LuBiH2O2S2 (Pm)

LuBiH2O2S2 was derived from YHOS (P21/m; itself a constructed crystal) by replacing 50% of the Y by Lu in an ordered pattern, then replacing Y by Bi.

Method
HSE06: hybrid DFT (VASP), gave the structure
r2SCAN: meta-GGA DFT (VASP), relaxed for itself
MACE-MPA-0: machine-learned potential, relaxed for itself

Computing times, on virtual CPUs of a shared Intel Xeon server
Method | k-points | One run
HSE06 (VASP) | 3×4×3 | 4.1 min on 16 CPUs
r2SCAN (VASP) | 5×7×5 | 5.6 min on 1 CPU
LAK (VASP) | 5×7×5 | 7.6 min on 1 CPU
r2SCAN0 (VASP) | 3×4×3 | 3.7 min on 12 CPUs
HSE06+BSE (VASP) | 5×7×5 | 19 min on 16 CPUs
MACE-MPA-0 | n/a | under 1 s on 1 CPU
One run is the wall time to compute the 8-atom cell from scratch, at fixed geometry with those k-points, plus any analysis of its bands, orbitals and charges, which differs between methods. Semilocal runs correct the energies, forces and stresses of HSE06 (VASP) for a coarse k-mesh, and a single run's time leaves them out. The time of a method with +BSE in its name includes its semilocal bands and screening, but not the run whose gap it borrows.

Spin-orbit coupling is left out of the properties listed below, though the crystal holds Bi. The formation energy's elemental references include the S8 molecule. The HSE06 k-mesh is coarse, which can put its gap about 0.05 eV off.

Structure
The crystal is monoclinic (Pm). Its primitive cell in JSON:
{"lattice_angstrom": [[5.5526, 0.0, 0.001], [0.0, 3.8744, 0.0], [-2.6796, 0.0, 6.0203]], "species": ["H", "H", "O", "O", "S", "S", "Lu", "Bi"], "fractional": [[0.6352, 0.75, 0.923], [0.3708, 0.25, 0.1005], [0.8142, 0.75, 0.9342], [0.2003, 0.25, 0.1075], [0.7028, 0.75, 0.3683], [0.3095, 0.25, 0.6069], [0.1558, 0.75, 0.271], [0.8114, 0.25, 0.6888]]}

Properties
Property | Method and value
Band gap (eV) | HSE06 gives 3.18, r2SCAN gives 2.55
Formation energy (eV/atom) | HSE06 gives −1.460, r2SCAN gives −1.529, MACE-MPA-0 gives −1.527
Volume per atom (Å³) | HSE06 gives 16.19, r2SCAN gives 16.03, MACE-MPA-0 gives 16.41
Bulk modulus (GPa) | MACE-MPA-0 gives 48

In HSE06 the gap is indirect. r2SCAN0 typically makes a semiconductor's gap 0.7 eV too wide. The hybrid r2SCAN0 in the program VASP disagrees on the band gap, giving 4.01 eV. Excitons were added by the Bethe-Salpeter equation (HSE06+BSE, in VASP), on r2SCAN bands moved rigidly to the gap of HSE06. The equation's k-mesh and limited bands can put its refractive index 5% off, or 10% near the absorption edge. HSE06's gap is often 1 to 3 eV too narrow in a wide-gap crystal, and about 1 eV in a thin film, which puts the excitons too low by as much, and an index up to 15% too high. In HSE06+BSE, the mean refractive index at 589 nm is 2.85.

Stability
At 0 K, MACE-MPA-0 finds no imaginary vibration in a supercell of 64 atoms.